Relaxed point defects in MnFe4Si3 (Amm2)

Each is one defect in a periodic cell, named by the atoms that it adds and removes. Nearby atoms may have rearranged, and its site needn't be the most stable one. Unless it was free, the lattice is the bulk crystal's, which may come from another functional.

One interstitial H atom (Fe24HMn6Si18, net moment 61.8 μB), relaxed in r2SCAN with the lattice free:
49
Lattice="4.6601 5.812 3.4226 0 -11.6241 0 13.9832 0 -0.004" pbc="T T T"
Si 11.65 -5.836 0.049
Si 2.318 -5.836 0.088
Si 6.961 -5.836 0.056
H 12.478 -0.024 0.693
Fe 1.147 -7.805 0.779
Fe 3.487 -7.806 0.782
Fe 5.807 -7.812 0.776
Fe 8.144 -7.806 0.767
Fe 10.466 -7.8 0.773
Fe 12.807 -7.811 0.777
Fe 1.147 -3.866 0.779
Fe 3.487 -3.866 0.782
Fe 5.807 -3.859 0.776
Fe 8.144 -3.866 0.767
Fe 10.466 -3.871 0.773
Fe 12.807 -3.86 0.777
Si 4.66 -5.836 1.393
Si 9.307 -5.836 1.389
Si 13.97 -5.836 1.4
Fe 2.319 -1.377 1.582
Fe 6.973 -1.368 1.589
Fe 11.633 -1.401 1.589
Fe 2.319 1.33 1.582
Fe 6.973 1.32 1.589
Fe 11.633 1.354 1.589
Si 4.642 -2.326 2.174
Si 9.316 -2.332 2.17
Si 13.974 -2.331 2.169
Si 4.642 2.279 2.174
Si 9.316 2.284 2.17
Si 13.974 2.284 2.169
Fe 11.637 -5.836 2.449
Fe 9.274 -0.024 2.442
Fe 13.976 -0.024 2.425
Fe 6.98 -5.836 2.454
Fe 16.325 -5.836 2.492
Fe 4.679 -0.024 2.459
Si 6.976 -3.535 2.826
Si 11.633 -3.542 2.827
Si 16.287 -3.515 2.816
Si 6.976 3.488 2.826
Si 11.633 3.495 2.827
Si 16.287 3.468 2.816
Mn 4.65 -4.491 3.402
Mn 9.306 -4.497 3.401
Mn 13.963 -4.496 3.406
Mn 4.65 4.444 3.402
Mn 13.963 4.449 3.406
Mn 9.306 4.45 3.401

One interstitial F atom (FFe48Mn12Si36, net moment 129.1 μB), relaxed in r2SCAN with the lattice free:
97
Lattice="9.3561 0 0.0007 -4.6776 -5.8339 10.332 0.001 -23.3358 20.6647" pbc="T T T"
Fe 7.02 -1.381 1.599
Fe 2.212 -1.499 1.705
Si -0.057 -2.336 2.211
Si 4.704 -2.346 2.22
Fe 2.34 -4.494 5.072
Fe 7.018 -4.493 5.051
Si 0.002 -3.539 5.648
Si 4.684 -3.537 5.651
Fe 0.026 -5.847 5.938
Fe 4.686 -5.847 5.935
Si 7.05 -5.847 6.944
Si 2.351 -5.847 6.98
Fe 1.178 -7.842 7.687
Fe 3.524 -7.835 7.685
Fe 5.854 -7.83 7.691
Fe 8.206 -7.846 7.704
Si 0.037 -5.847 8.279
Si 4.626 -5.847 8.299
Si 0.033 -9.416 9.072
Si 4.674 -9.373 9.105
Fe -2.471 -5.847 9.299
Fe 2.342 -5.847 9.393
Si 2.39 -8.178 9.741
Si 6.994 -8.207 9.731
Mn 0.124 -7.301 10.258
Mn 4.676 -7.192 10.334
Si 2.358 -11.681 10.399
Si 7.038 -11.681 10.516
Fe -1.146 -9.697 11.129
Fe 1.181 -9.713 11.125
Fe 3.524 -9.718 11.138
Fe 5.855 -9.703 11.149
Si 0.015 -11.681 11.773
Si 4.684 -11.681 11.773
Fe 2.342 -11.681 12.82
Fe 7.02 -11.681 12.857
Si 2.341 -13.986 13.195
Si 7.039 -13.957 13.224
Si -2.317 -9.405 13.223
Si 2.341 -9.376 13.195
Mn 0.013 -13.023 13.785
Mn 4.678 -13.025 13.784
Mn 0.013 -10.339 13.785
Mn 4.678 -10.337 13.784
Fe 1.17 -15.545 14.584
Fe 3.515 -15.534 14.582
Fe 5.843 -15.526 14.571
Fe 8.197 -15.528 14.589
Fe -2.337 -13.034 15.404
Fe 2.341 -13.035 15.383
Si 0.006 -13.991 15.983
Si 4.681 -13.989 15.981
Fe 2.351 -17.515 16.273
Fe 7.002 -17.515 16.289
Si -2.331 -15.211 16.641
Si 2.344 -15.183 16.609
Mn 0.015 -18.875 17.233
Mn 4.672 -18.866 17.2
Mn 0.015 -16.154 17.233
Mn 4.672 -16.163 17.2
Fe 7.034 -18.867 18.828
Fe 2.338 -18.754 18.78
Fe 2.338 -16.276 18.78
Fe -2.322 -16.163 18.828
Si -0.004 -19.823 19.437
Si 4.711 -19.78 19.405
Fe 0.097 -17.515 19.727
Fe 4.623 -17.515 19.739
Si 2.316 -20.989 20.063
Si 7.068 -21.017 20.074
Mn 4.803 -21.895 20.59
Mn -0.002 -22.004 20.666
F 3.462 -23.349 21.418
Fe -3.497 -19.483 21.457
Fe -1.154 -19.478 21.47
Fe 1.177 -19.492 21.481
Fe 3.532 -19.499 21.462
Fe -2.335 -21.98 22.263
Fe 2.213 -21.863 22.37
Si -0.056 -21.026 22.876
Si 4.705 -21.016 22.884
Fe 0.016 -23.349 23.157
Fe 4.75 -23.349 23.272
Si -2.31 -23.349 24.181
Si 2.34 -23.349 24.251
Fe -1.162 -25.33 24.914
Fe 1.166 -25.338 24.903
Fe 3.52 -25.335 24.921
Fe 5.849 -25.319 24.917
Si 0.003 -23.349 25.529
Si 4.669 -23.349 25.589
Si -2.333 -25.681 26.941
Si 2.347 -25.653 26.974
Fe 3.525 -27.194 28.35
Fe -3.501 -27.2 28.355
Fe -1.15 -27.184 28.368
Fe 1.179 -27.188 28.351

One interstitial Al atom (AlFe48Mn12Si36, net moment 128.1 μB), relaxed in r2SCAN with the lattice free:
97
Lattice="9.3622 0.0006 0.0257 -4.6524 5.8314 10.3494 -18.6676 -0.0186 20.683" pbc="T T T"
Fe -1.128 1.969 4.245
Fe 1.195 1.961 4.251
Fe 3.559 1.981 4.273
Fe 5.884 1.976 4.274
Fe -2.321 0.023 6.022
Fe 2.384 0.031 6.018
Si -2.31 2.357 6.269
Si 2.366 2.36 6.27
Mn -4.653 1.378 6.859
Mn 0.022 1.386 6.889
Fe -3.485 3.819 7.722
Fe -1.14 3.809 7.702
Fe 1.19 3.796 7.713
Fe 3.539 3.785 7.722
Fe -2.309 1.12 8.394
Fe 2.375 1.11 8.371
Si -4.66 2.231 9.099
Si 0.041 2.266 9.128
Si 2.337 3.427 9.768
Si -2.299 3.472 9.787
Mn -4.84 4.319 10.285
Mn 0.076 4.445 10.409
Fe -3.485 1.926 11.125
Fe -1.113 1.922 11.134
Fe -8.148 1.912 11.161
Fe -5.815 1.914 11.168
Si -3.399 5.794 11.172
Fe -7.002 4.445 11.998
Fe -2.12 4.299 12.081
Si 0.053 3.412 12.636
Si -4.575 3.451 12.586
Fe -4.779 5.764 12.942
Fe 0.171 5.762 12.897
Si -6.969 2.248 13.251
Al -2.286 2.208 13.285
Mn -9.253 1.22 13.885
Mn -4.685 1.232 13.878
Si -2.24 5.793 13.924
Si -6.963 5.799 14.005
Fe -8.125 3.811 14.632
Fe -5.784 3.812 14.63
Fe -1.088 3.84 14.688
Fe -3.458 3.856 14.671
Si -4.621 5.812 15.28
Si 0.073 5.812 15.267
Fe -11.645 1.282 15.529
Fe -6.958 1.346 15.493
Si -9.303 2.299 16.04
Si -4.615 2.305 16.044
Si -11.653 3.506 16.687
Si -6.967 3.504 16.696
Mn -9.321 4.499 17.279
Mn -4.636 4.497 17.307
Fe -12.83 1.943 18.056
Fe -8.143 1.942 18.083
Fe -5.793 1.949 18.074
Fe -10.479 1.952 18.053
Fe -11.661 4.454 18.904
Fe -6.976 4.471 18.914
Si -13.981 3.479 19.452
Si -9.327 3.495 19.454
Fe -9.254 5.779 19.765
Fe -4.655 5.786 19.782
Si -16.325 2.252 20.115
Si -11.659 2.314 20.073
Mn -9.46 1.402 20.598
Mn -13.962 1.318 20.674
Si -11.631 5.776 20.842
Si -6.954 5.783 20.895
Fe -15.134 3.797 21.489
Fe -12.816 3.792 21.502
Fe -10.465 3.804 21.505
Fe -8.136 3.787 21.504
Si -13.991 5.787 22.145
Fe -11.694 1.09 22.205
Si -9.27 5.786 22.151
Fe -16.115 1.424 22.405
Si -18.643 2.206 22.843
Si -13.93 2.236 22.904
Fe -16.309 5.675 23.251
Fe -11.618 5.731 23.261
Si -16.311 3.422 23.527
Si -11.621 3.393 23.51
Mn -13.968 4.376 24.114
Mn -9.279 4.357 24.102
Fe -16.294 4.651 25.621
Fe -11.613 4.675 25.575
Si -18.643 3.513 26.327
Si -13.946 3.517 26.357
Fe -18.575 5.811 26.653
Fe -14 5.81 26.682
Si -11.618 5.794 27.719
Si -16.291 5.769 27.797
Si -18.616 5.775 29.021
Si -13.966 5.78 29.051
Fe -20.831 5.769 30.019
Fe -16.332 5.787 30.172

One interstitial Cl atom (ClFe48Mn12Si36, net moment 127.7 μB), relaxed in r2SCAN with the lattice free:
97
Lattice="9.3742 0 -0.0047 4.682 -5.8428 10.3425 -0.0102 -23.3713 20.6898" pbc="T T T"
Fe 7.029 -1.37 1.597
Fe 2.167 -1.551 1.747
Si 4.728 -2.362 2.217
Si 9.3 -2.341 2.205
Fe 7.016 -4.483 5.04
Fe 2.332 -4.491 5.074
Si 4.67 -3.529 5.639
Si 9.354 -3.535 5.645
Fe 4.647 -5.845 5.927
Fe 9.38 -5.845 5.921
Si 7.028 -5.845 6.919
Si 2.326 -5.845 6.98
Fe 1.161 -7.85 7.682
Fe 3.51 -7.838 7.676
Fe 5.84 -7.839 7.677
Fe 8.198 -7.836 7.706
Si 4.616 -5.845 8.291
Si 9.42 -5.845 8.257
Si 4.658 -9.381 9.099
Si 9.385 -9.42 9.068
Fe 6.838 -5.845 9.248
Fe 11.714 -5.845 9.389
Si 2.385 -8.189 9.736
Si 6.962 -8.24 9.708
Mn 9.546 -7.324 10.239
Mn 4.651 -7.197 10.335
Si 2.342 -11.688 10.399
Si 7.037 -11.688 10.512
Fe 3.509 -9.724 11.138
Fe 5.841 -9.716 11.148
Fe 8.202 -9.693 11.131
Fe 10.538 -9.726 11.119
Si 4.672 -11.688 11.778
Si 9.361 -11.688 11.768
Fe 2.324 -11.688 12.821
Fe 7.022 -11.688 12.853
Si 2.33 -13.992 13.2
Si 7.028 -13.95 13.24
Si 7.028 -9.425 13.24
Si 11.704 -9.383 13.195
Mn 4.669 -13.03 13.794
Mn 9.376 -13.02 13.791
Mn 9.376 -10.356 13.791
Mn 4.669 -10.346 13.794
Fe 1.154 -15.553 14.593
Fe 8.192 -15.552 14.579
Fe 3.503 -15.543 14.593
Fe 5.828 -15.531 14.59
Fe 7.014 -13.042 15.417
Fe 11.698 -13.05 15.382
Si 4.662 -13.997 15.992
Si 9.352 -14.003 15.982
Fe 2.329 -17.531 16.285
Fe 6.997 -17.531 16.313
Si 7.02 -15.222 16.647
Si 11.704 -15.193 16.612
Mn 4.665 -18.886 17.21
Mn 9.368 -18.892 17.233
Mn 4.665 -16.175 17.21
Mn 9.368 -16.169 17.233
Fe 7.024 -18.884 18.835
Fe 2.316 -18.761 18.784
Fe 11.69 -16.3 18.779
Fe 7.024 -16.177 18.835
Si 4.692 -19.798 19.415
Si 9.34 -19.837 19.441
Fe 4.602 -17.531 19.747
Fe 9.445 -17.531 19.738
Si 2.27 -20.978 20.055
Si 7.067 -21.029 20.078
Mn 4.854 -21.894 20.587
Mn 9.333 -22.022 20.678
Cl 3.347 -23.373 21.445
Fe 5.846 -19.492 21.467
Fe 8.191 -19.494 21.48
Fe 10.523 -19.502 21.491
Fe 12.884 -19.525 21.473
Fe 7.019 -22.005 22.287
Fe 11.531 -21.824 22.432
Si 4.718 -21.013 22.906
Si 9.289 -21.035 22.895
Fe 9.327 -23.373 23.164
Fe 4.801 -23.373 23.275
Si 7.043 -23.373 24.226
Si 11.648 -23.373 24.296
Fe 3.5 -25.352 24.926
Fe 5.836 -25.351 24.936
Fe 8.185 -25.361 24.935
Fe 10.51 -25.373 24.933
Si 4.652 -23.373 25.598
Si 9.345 -23.373 25.553
Si 7.012 -25.71 26.96
Si 11.702 -25.682 26.99
Fe 5.83 -27.222 28.366
Fe 8.188 -27.225 28.396
Fe 10.525 -27.211 28.367
Fe 12.874 -27.223 28.361
